Relaxed structures from a DFT study of Cu at the coincidence interface of Ir(111) with Ti-terminated TiN(111)

They can include metastable forms and reference structures, such as a clean host or a free molecule. Learned potentials proposed many of the starting structures, and made any amorphous part.

A slab (CuIr96N39Ti52, net moment 7.4 μB), relaxed in r2SCAN with the first 42 atoms held:
188
Lattice="10.8748 0 0 -5.4374 9.4178 0 0 0 33.45" pbc="T T F"
N 9.21 0.513 12.511
N 1.273 1.18 12.511
N 4.221 1.892 12.548
N 7.12 2.71 12.548
N -0.82 3.412 12.482
N 2.065 4.091 12.491
N 4.962 4.812 12.548
N -2.931 5.579 12.491
N -0.003 6.277 12.458
N 2.887 7.002 12.482
N 5.82 7.72 12.511
N -2.076 8.417 12.482
N 0.857 9.162 12.491
Ti 2.953 0.66 13.664
Ti 5.983 1.402 13.664
Ti 8.821 2.228 13.664
Ti 0.802 2.857 13.676
Ti 3.657 3.531 13.664
Ti 6.663 4.481 13.664
Ti -1.256 5.127 13.667
Ti 1.619 5.767 13.667
Ti 4.529 6.525 13.664
Ti -3.367 7.29 13.676
Ti -0.372 7.937 13.667
Ti 2.556 8.684 13.676
Ti 5.435 9.417 13.651
Ir -0.034 1.551 15.805
Ir -1.351 3.859 15.848
Ir -0.003 6.277 15.814
Ir 2.764 6.319 15.848
Ir 4.106 8.614 15.805
Ir -4.081 8.667 15.805
Ir -1.423 8.653 15.848
Ir 8.103 1.493 15.865
Ir 2.675 1.649 15.865
Ir 1.406 3.979 15.853
Ir -2.698 6.206 15.853
Ir 5.525 6.271 15.865
Ir 1.283 8.647 15.853
Ir 5.364 1.596 15.988
Ir 6.804 3.847 15.988
Ir 4.135 3.97 15.988
Cu 5.432 3.137 4.639
Ti 2.927 0.728 6.493
Ti 5.851 1.457 6.523
Ti 8.774 2.172 6.492
Ti 0.843 2.9 6.499
Ti 3.77 3.617 6.524
Ti 6.681 4.339 6.523
Ti -1.265 5.069 6.501
Ti 1.674 5.788 6.501
Ti 4.6 6.514 6.493
Ti -3.352 7.233 6.499
Ti -0.419 7.974 6.501
Ti 2.498 8.699 6.499
Ti 5.434 9.416 6.493
N 4.595 0.237 7.614
N 7.531 0.968 7.614
N -0.423 1.693 7.6
N 2.506 2.407 7.614
N 8.366 3.861 7.613
N 0.414 4.586 7.608
N 3.342 5.315 7.613
N 6.266 6.038 7.614
N -1.676 6.762 7.608
N 1.253 7.484 7.608
N 4.177 8.205 7.6
N -3.763 8.933 7.6
N 5.434 3.138 7.66
Ti 9.199 0.484 8.812
Ti 1.255 1.205 8.812
Ti 4.177 1.921 8.838
Ti 7.117 2.657 8.838
Ti -0.843 3.38 8.814
Ti 2.086 4.099 8.822
Ti 5.01 4.835 8.838
Ti -2.934 5.557 8.821
Ti -0.003 6.277 8.808
Ti 2.926 6.998 8.814
Ti 5.851 7.724 8.812
Ti -2.092 8.453 8.814
Ti 0.839 9.175 8.821
N 2.926 0.713 10.066
N 5.856 1.451 10.079
N 8.788 2.178 10.066
N 0.841 2.891 10.058
N 3.762 3.615 10.079
N 6.684 4.347 10.078
N -1.258 5.069 10.053
N 1.67 5.794 10.053
N 4.589 6.522 10.066
N -3.357 7.239 10.058
N -0.422 7.968 10.053
N 2.507 8.701 10.058
N 5.434 9.416 10.061
Ti 4.614 0.232 11.32
Ti 7.543 0.977 11.313
Ti -0.41 1.695 11.293
Ti 2.509 2.392 11.313
Ti 8.361 3.879 11.319
Ti 0.422 4.585 11.308
Ti 3.329 5.301 11.319
Ti 6.252 6.044 11.313
Ti -1.68 6.754 11.308
Ti 1.25 7.491 11.308
Ti 4.168 8.216 11.294
Ti -3.767 8.92 11.293
Ti 5.434 3.138 11.353
Ir 1.344 0.803 18.115
Ir 9.502 0.763 18.116
Ir 0.006 3.152 18.119
Ir -1.343 5.479 18.135
Ir 1.357 5.517 18.135
Ir -2.714 7.833 18.119
Ir -0.025 7.837 18.136
Ir 2.699 7.848 18.119
Ir 5.457 7.848 18.115
Ir 4.033 0.783 18.156
Ir 6.756 0.759 18.152
Ir 5.434 3.138 18.194
Ir 8.176 3.103 18.156
Ir 2.713 3.184 18.151
Ir 4.094 5.53 18.155
Ir 6.833 5.472 18.151
Ir 8.152 0 20.343
Ir -1.349 2.341 20.345
Ir 1.36 2.354 20.343
Ir 0.008 4.705 20.345
Ir -1.369 7.055 20.345
Ir 1.354 7.072 20.345
Ir 4.08 7.079 20.345
Ir 6.795 7.06 20.343
Ir -2.737 9.412 20.346
Ir 5.435 9.417 20.334
Ir 6.797 2.344 20.364
Ir 4.067 2.356 20.364
Ir -2.708 4.693 20.354
Ir 2.723 4.726 20.354
Ir 5.442 4.714 20.364
Ir -0.021 9.413 20.354
Ir -0.001 1.566 22.577
Ir 2.713 1.566 22.578
Ir 5.435 1.566 22.578
Ir 8.159 1.566 22.578
Ir -1.359 3.921 22.571
Ir 1.357 3.922 22.57
Ir 4.074 3.925 22.578
Ir 6.797 3.923 22.578
Ir -2.721 6.278 22.571
Ir -0.002 6.277 22.565
Ir 2.717 6.281 22.571
Ir 5.435 6.282 22.578
Ir -4.083 8.632 22.577
Ir -1.365 8.631 22.571
Ir 1.358 8.632 22.571
Ir 4.078 8.634 22.577
Ir 1.357 0.782 24.787
Ir 4.075 0.782 24.783
Ir 6.795 0.783 24.783
Ir 9.515 0.783 24.787
Ir 0 3.138 24.783
Ir 2.717 3.139 24.782
Ir 5.436 3.138 24.784
Ir 8.157 3.137 24.783
Ir -1.359 5.491 24.78
Ir 1.357 5.495 24.78
Ir 4.076 5.495 24.784
Ir 6.796 5.493 24.783
Ir -2.721 7.845 24.783
Ir -0.004 7.846 24.78
Ir 2.715 7.848 24.783
Ir 5.435 7.848 24.787
Ir 8.154 0.001 26.956
Ir -1.359 2.353 26.956
Ir 1.361 2.353 26.956
Ir 4.077 2.352 26.955
Ir 6.796 2.353 26.954
Ir 0.001 4.707 26.953
Ir 2.719 4.708 26.953
Ir 5.436 4.707 26.955
Ir 8.156 4.706 26.953
Ir -1.361 7.06 26.952
Ir 1.358 7.063 26.952
Ir 4.076 7.063 26.956
Ir 6.794 7.06 26.956
Ir -2.72 9.415 26.956
Ir -0.002 9.416 26.953
Ir 5.436 9.417 26.959

A slab (CuIr95N39Ti52, net moment 8.3 μB), relaxed in r2SCAN with the first 42 atoms held:
187
Lattice="10.8748 0 0 -5.4374 9.4178 0 0 0 33.45" pbc="T T F"
N 9.21 0.513 12.511
N 1.273 1.18 12.511
N 4.221 1.892 12.548
N 7.12 2.71 12.548
N -0.82 3.412 12.482
N 2.065 4.091 12.491
N 4.962 4.812 12.548
N -2.931 5.579 12.491
N -0.003 6.277 12.458
N 2.887 7.002 12.482
N 5.82 7.72 12.511
N -2.076 8.417 12.482
N 0.857 9.162 12.491
Ti 2.953 0.66 13.664
Ti 5.983 1.402 13.664
Ti 8.821 2.228 13.664
Ti 0.802 2.857 13.676
Ti 3.657 3.531 13.664
Ti 6.663 4.481 13.664
Ti -1.256 5.127 13.667
Ti 1.619 5.767 13.667
Ti 4.529 6.525 13.664
Ti -3.367 7.29 13.676
Ti -0.372 7.937 13.667
Ti 2.556 8.684 13.676
Ti 5.435 9.417 13.651
Ir -0.034 1.551 15.805
Ir -1.351 3.859 15.848
Ir -0.003 6.277 15.814
Ir 2.764 6.319 15.848
Ir 4.106 8.614 15.805
Ir -4.081 8.667 15.805
Ir -1.423 8.653 15.848
Ir 8.103 1.493 15.865
Ir 2.675 1.649 15.865
Ir 1.406 3.979 15.853
Ir -2.698 6.206 15.853
Ir 5.525 6.271 15.865
Ir 1.283 8.647 15.853
Ir 5.364 1.596 15.988
Ir 6.804 3.847 15.988
Ir 4.135 3.97 15.988
Ti 2.924 0.725 6.503
Ti 5.852 1.449 6.509
Ti 8.778 2.172 6.503
Ti 0.834 2.896 6.502
Ti 3.762 3.62 6.509
Ti 6.687 4.344 6.509
Ti -1.259 5.067 6.503
Ti 1.672 5.795 6.503
Ti 4.598 6.518 6.503
Ti -3.351 7.243 6.502
Ti -0.424 7.97 6.503
Ti 2.506 8.693 6.502
Ti 5.434 9.417 6.5
N 4.599 0.241 7.615
N 7.526 0.969 7.615
N -0.419 1.69 7.61
N 2.51 2.411 7.615
N 5.434 3.138 7.619
N 8.36 3.863 7.615
N 0.416 4.585 7.61
N 3.343 5.31 7.615
N 6.267 6.034 7.615
N -1.678 6.76 7.61
N 1.252 7.486 7.61
N 4.178 8.21 7.61
N -3.768 8.931 7.61
Ti 9.199 0.485 8.817
Ti 1.255 1.204 8.817
Ti 4.185 1.93 8.829
Ti 7.106 2.66 8.829
Ti -0.842 3.381 8.82
Ti 2.087 4.098 8.818
Ti 5.013 4.824 8.829
Ti -2.935 5.556 8.818
Ti -0.003 6.277 8.812
Ti 2.925 6.998 8.82
Ti 5.85 7.725 8.817
Ti -2.091 8.452 8.82
Ti 0.839 9.177 8.818
N 2.929 0.716 10.066
N 5.856 1.452 10.076
N 8.784 2.179 10.066
N 0.84 2.892 10.06
N 3.763 3.615 10.076
N 6.683 4.346 10.075
N -1.259 5.07 10.055
N 1.67 5.793 10.054
N 4.59 6.518 10.066
N -3.356 7.239 10.06
N -0.421 7.968 10.055
N 2.506 8.7 10.06
N 5.434 9.416 10.063
Ti 4.613 0.233 11.319
Ti 7.543 0.978 11.312
Ti -0.409 1.695 11.296
Ti 2.509 2.392 11.312
Ti 8.36 3.878 11.319
Ti 0.423 4.585 11.309
Ti 3.329 5.301 11.319
Ti 6.251 6.043 11.312
Ti -1.68 6.754 11.309
Ti 1.249 7.491 11.309
Ti 4.168 8.217 11.297
Ti -3.768 8.919 11.297
Ti 5.434 3.138 11.352
Ir 1.344 0.803 18.114
Ir 6.756 0.759 18.15
Ir 9.502 0.763 18.114
Ir 0.006 3.153 18.12
Ir -1.342 5.48 18.135
Ir 1.357 5.517 18.144
Ir 6.834 5.472 18.15
Ir -2.714 7.832 18.118
Ir -0.025 7.836 18.136
Ir 2.698 7.846 18.118
Ir 5.457 7.848 18.115
Ir 4.032 0.783 18.154
Ir 5.435 3.137 18.192
Ir 8.175 3.103 18.154
Ir 2.712 3.183 18.151
Ir 4.092 5.531 18.156
Ir 8.151 0.001 20.34
Ir -1.351 2.34 20.342
Ir 1.359 2.353 20.341
Ir 8.165 4.692 20.35
Ir -1.371 7.055 20.343
Ir 4.08 7.079 20.344
Ir 6.794 7.059 20.341
Ir -2.738 9.412 20.343
Ir 5.435 9.416 20.332
Ir 6.796 2.344 20.366
Ir 4.068 2.355 20.361
Ir 0.004 4.702 20.354
Ir 2.726 4.723 20.363
Ir 5.443 4.713 20.361
Ir 1.353 7.076 20.354
Ir -0.022 9.414 20.35
Ir -0.004 1.566 22.575
Ir 2.714 1.565 22.577
Ir 5.435 1.566 22.578
Ir 8.155 1.567 22.578
Ir -1.356 3.922 22.565
Ir 1.356 3.917 22.576
Ir 4.07 3.926 22.574
Ir 6.796 3.921 22.578
Ir -2.723 6.275 22.568
Ir -0.007 6.279 22.57
Ir 2.72 6.283 22.577
Ir 5.436 6.28 22.576
Ir -4.084 8.632 22.575
Ir -1.364 8.632 22.569
Ir 1.357 8.628 22.566
Ir 4.076 8.635 22.575
Ir 1.356 0.782 24.78
Ir 4.087 0.789 24.787
Ir 6.794 0.799 24.792
Ir 9.502 0.79 24.791
Ir -0.007 3.14 24.777
Ir 2.721 3.142 24.777
Ir 5.449 3.13 24.793
Ir 8.143 3.129 24.791
Ir -1.36 5.484 24.774
Ir 1.356 5.494 24.78
Ir 4.075 5.488 24.778
Ir 6.796 5.478 24.786
Ir -2.721 7.843 24.776
Ir 0 7.849 24.774
Ir 5.434 7.848 24.781
Ir 2.708 7.852 24.777
Ir -1.336 2.348 26.944
Ir 4.05 2.346 26.944
Ir -2.714 4.729 26.943
Ir -0.01 4.701 26.948
Ir 2.726 4.704 26.948
Ir 5.427 4.733 26.943
Ir -1.362 7.06 26.948
Ir 1.357 7.074 26.948
Ir -0.02 9.399 26.942
Ir 2.733 9.399 26.945
Ir 2.721 0 26.953
Ir 10.87 -0.001 26.955
Ir 1.36 2.353 26.952
Cu 6.794 2.353 27.039
Ir 4.074 7.063 26.951
Ir 6.794 7.056 26.953

A slab (CuIr95N39Ti52, net moment 8.3 μB), relaxed in r2SCAN with the first 42 atoms held:
187
Lattice="10.8748 0 0 -5.4374 9.4178 0 0 0 33.45" pbc="T T F"
N 9.21 0.513 12.511
N 1.273 1.18 12.511
N 4.221 1.892 12.548
N 7.12 2.71 12.548
N -0.82 3.412 12.482
N 2.065 4.091 12.491
N 4.962 4.812 12.548
N -2.931 5.579 12.491
N -0.003 6.277 12.458
N 2.887 7.002 12.482
N 5.82 7.72 12.511
N -2.076 8.417 12.482
N 0.857 9.162 12.491
Ti 2.953 0.66 13.664
Ti 5.983 1.402 13.664
Ti 8.821 2.228 13.664
Ti 0.802 2.857 13.676
Ti 3.657 3.531 13.664
Ti 6.663 4.481 13.664
Ti -1.256 5.127 13.667
Ti 1.619 5.767 13.667
Ti 4.529 6.525 13.664
Ti -3.367 7.29 13.676
Ti -0.372 7.937 13.667
Ti 2.556 8.684 13.676
Ti 5.435 9.417 13.651
Ir -0.034 1.551 15.805
Ir -1.351 3.859 15.848
Ir -0.003 6.277 15.814
Ir 2.764 6.319 15.848
Ir 4.106 8.614 15.805
Ir -4.081 8.667 15.805
Ir -1.423 8.653 15.848
Ir 8.103 1.493 15.865
Ir 2.675 1.649 15.865
Ir 1.406 3.979 15.853
Ir -2.698 6.206 15.853
Ir 5.525 6.271 15.865
Ir 1.283 8.647 15.853
Ir 5.364 1.596 15.988
Ir 6.804 3.847 15.988
Ir 4.135 3.97 15.988
Ti 2.924 0.724 6.503
Ti 5.852 1.449 6.508
Ti 8.779 2.172 6.503
Ti 0.834 2.896 6.502
Ti 3.762 3.62 6.509
Ti 6.687 4.344 6.508
Ti -1.259 5.067 6.503
Ti 1.672 5.795 6.503
Ti 4.598 6.518 6.503
Ti -3.351 7.243 6.502
Ti -0.424 7.97 6.503
Ti 2.506 8.693 6.502
Ti 5.434 9.417 6.499
N 4.599 0.241 7.615
N 7.526 0.968 7.614
N -0.419 1.69 7.61
N 2.51 2.411 7.614
N 5.434 3.138 7.619
N 8.36 3.863 7.615
N 0.416 4.585 7.61
N 3.343 5.31 7.615
N 6.267 6.034 7.614
N -1.678 6.76 7.61
N 1.252 7.486 7.61
N 4.178 8.21 7.609
N -3.768 8.931 7.61
Ti 9.199 0.485 8.817
Ti 1.255 1.204 8.817
Ti 4.184 1.93 8.829
Ti 7.106 2.66 8.829
Ti -0.842 3.381 8.819
Ti 2.087 4.098 8.818
Ti 5.013 4.824 8.829
Ti -2.935 5.556 8.818
Ti -0.003 6.277 8.812
Ti 2.925 6.998 8.819
Ti 5.85 7.725 8.817
Ti -2.091 8.452 8.819
Ti 0.839 9.177 8.818
N 2.929 0.716 10.066
N 5.856 1.452 10.075
N 8.784 2.179 10.066
N 0.84 2.892 10.06
N 3.763 3.615 10.076
N 6.683 4.346 10.075
N -1.259 5.07 10.054
N 1.67 5.793 10.054
N 4.589 6.518 10.066
N -3.356 7.239 10.06
N -0.421 7.968 10.054
N 2.507 8.7 10.06
N 5.434 9.416 10.063
Ti 4.613 0.233 11.319
Ti 7.543 0.978 11.312
Ti -0.409 1.695 11.296
Ti 2.509 2.392 11.312
Ti 8.36 3.878 11.319
Ti 0.423 4.586 11.309
Ti 3.33 5.301 11.318
Ti 6.251 6.044 11.312
Ti -1.68 6.753 11.31
Ti 1.249 7.491 11.309
Ti 4.168 8.217 11.297
Ti -3.768 8.919 11.296
Ti 5.434 3.138 11.352
Ir 1.344 0.803 18.114
Ir 6.757 0.759 18.149
Ir 9.502 0.763 18.114
Ir 0.006 3.15 18.118
Ir 2.713 3.183 18.148
Ir -1.348 5.476 18.143
Ir 1.363 5.514 18.143
Ir 6.833 5.473 18.149
Ir -2.716 7.834 18.118
Ir -0.025 7.843 18.144
Ir 2.701 7.849 18.118
Ir 5.457 7.848 18.114
Ir 4.031 0.783 18.153
Ir 5.434 3.138 18.195
Ir 8.177 3.101 18.153
Ir 4.095 5.532 18.153
Ir 8.152 0.001 20.342
Ir -1.35 2.341 20.344
Ir 1.36 2.353 20.341
Ir 0.008 4.706 20.34
Ir -1.369 7.054 20.34
Ir 1.353 7.072 20.34
Ir 4.081 7.078 20.344
Ir 6.794 7.059 20.341
Ir -2.738 9.412 20.344
Ir 5.435 9.416 20.332
Ir 6.794 2.346 20.366
Ir 4.07 2.357 20.366
Ir 2.725 4.726 20.357
Ir 5.441 4.71 20.366
Ir 8.165 4.691 20.357
Ir -0.022 9.415 20.357
Ir -0.001 1.565 22.574
Ir 2.723 1.572 22.581
Ir 5.434 1.558 22.577
Ir 8.148 1.571 22.582
Ir -1.357 3.92 22.568
Ir 1.355 3.922 22.568
Ir 4.068 3.928 22.577
Ir 6.804 3.926 22.576
Ir -2.72 6.279 22.568
Ir -0.002 6.277 22.561
Ir 2.717 6.282 22.568
Ir 5.435 6.269 22.581
Ir -4.084 8.632 22.574
Ir -1.366 8.63 22.568
Ir 1.359 8.63 22.568
Ir 4.078 8.634 22.574
Cu 5.436 3.138 24.726
Ir 1.358 0.783 24.787
Ir 4.073 0.775 24.783
Ir 6.796 0.777 24.783
Ir 9.514 0.783 24.787
Ir 0.001 3.135 24.778
Ir 2.711 3.14 24.782
Ir 8.162 3.139 24.784
Ir -1.356 5.492 24.769
Ir 1.354 5.497 24.767
Ir 4.072 5.499 24.784
Ir 6.801 5.497 24.784
Ir -2.723 7.846 24.778
Ir -0.004 7.841 24.768
Ir 2.717 7.849 24.779
Ir 5.435 7.847 24.787
Ir 5.434 0.007 26.938
Ir 4.093 2.361 26.91
Ir 6.778 2.363 26.91
Ir 0.001 4.708 26.947
Ir 2.726 4.703 26.939
Ir 5.436 4.687 26.91
Ir 8.148 4.702 26.938
Ir -1.361 7.06 26.946
Ir 1.357 7.062 26.947
Ir 8.15 0 26.953
Ir -1.36 2.357 26.952
Ir 1.362 2.356 26.954
Ir 4.072 7.059 26.953
Ir 6.796 7.057 26.953
Ir -2.717 9.413 26.954
Ir 5.435 9.416 26.957
